Relaxed surfaces of Na8Bi7SbO24 (R3)

Miller indices refer to the conventional cell with roughly a = 5.5 Å, c = 64.4 Å. A slab's termination, or an adsorbate's site, needn't be the most stable one. Unless it was free, the lattice is the bulk crystal's, which may come from another functional.

A (0001) slab (7 Bi, 8 Na, 24 O and 1 Sb atoms), relaxed in r2SCAN with the first 22 atoms held:
40
Lattice="5.5516 0 0 -2.7758 4.8078 0 0 0 35.1099" pbc="T T F"
Na 0 0 11.842
Na 0 3.205 12.7
O 1.658 0.17 13.748
O 4.576 1.351 13.748
O 2.094 3.287 13.748
Bi 2.776 1.603 14.777
Bi 0 0 15.096
O 3.753 0.253 16.127
O 1.119 1.431 16.127
O 3.456 3.123 16.127
Na 0 3.205 17.164
Na 2.776 1.603 18.025
O -0.683 1.683 19.072
O 1.659 3.375 19.072
O -0.977 4.557 19.072
Bi 0 0 20.105
Bi 0 3.205 20.417
O 0.676 1.522 21.454
O -1.796 3.461 21.454
O 1.12 4.632 21.454
Na 2.776 1.603 22.475
Na 0 0 23.367
Na 0 0 7.643
O 2.103 0.038 8.395
O 4.467 1.803 8.395
O 1.757 2.968 8.395
Bi 0 3.205 9.494
Bi 2.776 1.603 9.664
O 1 1.833 10.774
O -1.689 3.025 10.774
O 0.688 4.758 10.774
O 2.107 0.112 24.43
O 4.401 1.769 24.43
O 1.819 2.927 24.43
Bi 0 3.205 25.506
Sb 2.776 1.603 25.629
O 3.411 0.046 26.704
O 1.111 1.831 26.704
O 3.806 2.931 26.704
Na 0 0 27.409

A (0001) slab (7 Bi, 8 Na, 24 O and 1 Sb atoms), relaxed in r2SCAN with the first 22 atoms held:
40
Lattice="5.5516 0 0 -2.7758 4.8078 0 0 0 35.1676" pbc="T T F"
Na 0 0 11.86
Na 0 3.205 12.752
O 1.603 0.157 13.792
O 4.614 1.31 13.792
O 2.11 3.341 13.792
Bi 2.776 1.603 14.794
Sb 0 0 15.046
O 3.859 0.255 16.076
O 1.067 1.339 16.076
O 3.401 3.214 16.076
Na 0 3.205 17.085
Na 2.776 1.603 18.004
O -0.682 1.687 19.02
O 1.656 3.373 19.02
O -0.974 4.555 19.02
Bi 0 0 20.044
Bi 0 3.205 20.368
O 0.681 1.52 21.397
O -1.8 3.458 21.397
O 1.119 4.638 21.397
Na 2.776 1.603 22.435
Na 0 0 23.294
Na 0 0 7.673
O 2.102 0.036 8.427
O 4.469 1.802 8.427
O 1.756 2.969 8.427
Bi 0 3.205 9.529
Bi 2.776 1.603 9.693
O 1.004 1.835 10.808
O -1.688 3.021 10.808
O 0.684 4.759 10.808
O 2.087 0.05 24.365
O 4.465 1.783 24.365
O 1.775 2.975 24.365
Bi 0 3.205 25.476
Bi 2.776 1.603 25.645
O 1.019 1.84 26.745
O -1.692 3.005 26.745
O 0.673 4.77 26.745
Na 0 0 27.496
